Relaxed surfaces of BaSrO4 (C2/m)

Miller indices refer to the conventional cell with roughly a = 7.6 Å, b = 3.7 Å, c = 7.3 Å, beta = 118.6°. A slab's termination, or an adsorbate's site, needn't be the most stable one. Unless it was free, the lattice is the bulk crystal's, which may come from another functional.

A (11-2) slab (5 Ba, 20 O and 5 Sr atoms), relaxed in r2SCAN+rVV10:
30
Lattice="4.2557 0 0 -2.0479 8.1967 0 0 0 26.3187" pbc="T T F"
O 2.049 1.672 7.945
O 3.228 2.577 7.987
O 0.159 6.535 7.999
Ba -2.035 8.167 7.978
Sr 1.08 4.098 8.092
O -1.007 5.623 8.167
O 0.488 3.693 10.533
O 1.652 4.615 10.488
O 0.651 0.378 10.614
Ba 2.701 2.029 10.566
Sr -0.436 6.157 10.572
O 1.689 7.664 10.618
O -1.064 5.738 13.074
O 0.105 6.654 13.078
O 2.178 1.491 13.241
O 3.347 2.407 13.245
Ba 1.141 4.073 13.159
Sr -2.01 8.171 13.159
O 0.594 0.482 15.701
Sr 2.718 1.989 15.746
O 1.631 7.768 15.705
O 0.631 3.531 15.831
O 1.794 4.453 15.785
Ba -0.419 6.117 15.753
O 3.29 2.523 18.152
Sr 1.202 4.048 18.226
O 2.124 1.61 18.32
O -0.945 5.569 18.332
Ba -1.986 8.175 18.341
O 0.234 6.474 18.374

A (11-2) slab (7 Ba, 28 O and 7 Sr atoms), relaxed in r2SCAN+rVV10 with the first 18 atoms held:
42
Lattice="4.2557 0 0 -2.0479 8.1967 0 0 0 31.4886" pbc="T T F"
O -1.069 5.725 13.09
O 0.102 6.646 13.07
O 2.181 1.5 13.249
O 3.351 2.421 13.229
Ba 1.141 4.073 13.159
Sr -2.01 8.171 13.159
O 0.593 0.485 15.655
Sr 2.736 2.011 15.744
Ba -0.416 6.109 15.744
O 1.63 7.761 15.675
O 0.624 3.536 15.834
O 1.794 4.457 15.813
O 3.291 2.522 18.24
O 2.121 1.601 18.26
Sr 1.179 4.047 18.329
Ba -1.973 8.146 18.329
O -0.933 5.573 18.419
O 0.237 6.493 18.398
O 2.049 1.672 7.945
O 3.228 2.577 7.987
O 0.159 6.535 7.999
Ba -2.035 8.167 7.978
Sr 1.08 4.098 8.092
O -1.007 5.623 8.167
O 0.488 3.693 10.533
O 1.652 4.615 10.488
O 0.651 0.378 10.614
Ba 2.701 2.029 10.566
Sr -0.436 6.157 10.572
O 1.689 7.664 10.618
Ba 2.771 1.993 20.922
O 0.565 3.644 20.875
O 1.735 4.555 20.87
Sr -0.396 6.062 20.916
O 0.728 0.329 20.955
O 1.772 7.604 21
O 0.175 6.596 23.321
Sr -1.912 8.12 23.396
O 2.244 1.445 23.502
O 3.423 2.35 23.544
Ba 1.203 4.051 23.511
O -0.991 5.683 23.49
